Relaxed point defects in ReCoZn2Ni12 (P4/mmm)

Each is one defect in a periodic cell, named by the atoms that it adds and removes. Nearby atoms may have rearranged, and its site needn't be the most stable one. Unless it was free, the lattice is the bulk crystal's, which may come from another functional.

One interstitial H atom (Co4HNi48Re4Zn8, net moment 21.4 μB), relaxed in r2SCAN with the lattice free:
65
Lattice="-5.0003 -5.0031 -7.0441 -5.0003 -5.0031 7.0441 -5.0003 5.0031 7.0441" pbc="T T T"
Ni -7.499 -5.021 -3.514
Ni -4.998 -2.517 -3.475
Ni -8.747 -6.268 -1.764
Ni -6.25 -3.771 -1.759
Ni -6.25 -1.264 -1.759
Ni -3.746 -1.264 -1.759
Ni -7.498 -5.019 0.004
Ni -9.998 -2.517 0.003
Zn -7.498 -2.517 0.006
Ni -4.998 -2.517 0.006
Ni -7.498 -0.016 0.004
Re -4.998 -0.016 0.006
Ni -2.497 -0.016 0.004
H -9.998 -7.521 1.807
Ni -8.731 -6.245 1.772
Ni -11.245 -3.766 1.773
Ni -8.751 -3.766 1.773
Ni -6.248 -3.769 1.774
Ni -11.245 -1.269 1.773
Ni -8.751 -1.269 1.773
Ni -6.248 -1.266 1.774
Ni -3.748 -1.266 1.774
Ni -8.731 1.21 1.772
Ni -6.244 1.233 1.774
Ni -3.752 1.233 1.774
Ni -1.265 1.21 1.772
Ni -12.499 -5.017 3.531
Zn -9.998 -5.014 3.533
Ni -7.497 -5.017 3.531
Co -12.498 -2.517 3.528
Ni -9.998 -2.517 3.529
Co -7.498 -2.517 3.528
Ni -4.998 -2.517 3.528
Zn -9.998 -0.021 3.533
Ni -7.497 -0.018 3.531
Zn -4.998 -0.018 3.527
Co -7.488 2.486 3.533
Ni -4.998 2.486 3.525
Co -2.508 2.486 3.533
Ni -13.747 -3.77 5.281
Ni -11.247 -3.768 5.282
Ni -8.749 -3.768 5.282
Ni -6.249 -3.77 5.281
Ni -11.247 -1.267 5.282
Ni -8.749 -1.267 5.282
Ni -6.249 -1.265 5.281
Ni -8.746 1.232 5.285
Ni -6.248 1.235 5.278
Ni -3.748 1.235 5.278
Ni -6.248 3.736 5.278
Ni -3.748 3.736 5.278
Zn -12.493 -2.517 7.048
Ni -9.998 -2.517 7.049
Zn -7.503 -2.517 7.048
Ni -4.998 -2.517 7.025
Ni -7.497 -0.016 7.048
Re -4.998 0.004 7.034
Re -4.998 4.967 7.034
Re -9.998 -0.016 7.05
Zn -7.498 2.486 7.05
Ni -11.244 -1.265 8.818
Ni -8.752 -1.265 8.818
Ni -6.265 -1.242 8.817
Ni -8.748 1.235 8.818
Zn -9.998 -0.014 10.571
